Relaxed crystal structures

BaMgSiO4 (P213), relaxed in r2SCAN:
{"group": "P2_13", "cell": {"a": 7.647}, "sites": [["Ba", "4a", 0.7317, 0.7317, 0.7317], ["Mg", "4a", 0.2373, 0.2373, 0.2373], ["Si", "4a", 0.9694, 0.9694, 0.9694], ["O", "4a", 0.0916, 0.0916, 0.0916], ["O", "12b", 0.0716, 0.9192, 0.7897]]}

Ba2SiO4 (P63), relaxed in r2SCAN:
{"group": "P6_3", "cell": {"a": 11.793, "c": 7.578}, "sites": [["Ba", "2a", 0, 0, 0.075], ["Ba", "6c", 0.5288, 0.471, 0.0924], ["Ba", "6c", 0.1705, 0.8329, 0.2649], ["Ba", "2b", "1/3", "2/3", 0.9369], ["Si", "6c", 0.1706, 0.8297, 0.801], ["Si", "2b", "1/3", "2/3", 0.3554], ["O", "6c", 0.182, 0.8184, 0.5884], ["O", "6c", 0.0965, 0.9134, 0.8399], ["O", "6c", 0.0866, 0.6832, 0.8871], ["O", "6c", 0.3163, 0.9033, 0.8913], ["O", "2b", "1/3", "2/3", 0.5699], ["O", "6c", 0.4046, 0.5888, 0.2734]]}

Ba3MgSi2O8 (Fd-3), relaxed in r2SCAN:
{"group": "Fd-3", "origin": 2, "cell": {"a": 15.533}, "sites": [["Ba", "48f", 0.3527, 0.125, 0.125], ["Mg", "16d", 0.5, 0.5, 0.5], ["Si", "32e", 0.2686, 0.2686, 0.2686], ["O", "32e", 0.2076, 0.2076, 0.2076], ["O", "96g", 0.3662, 0.2595, 0.2308]]}
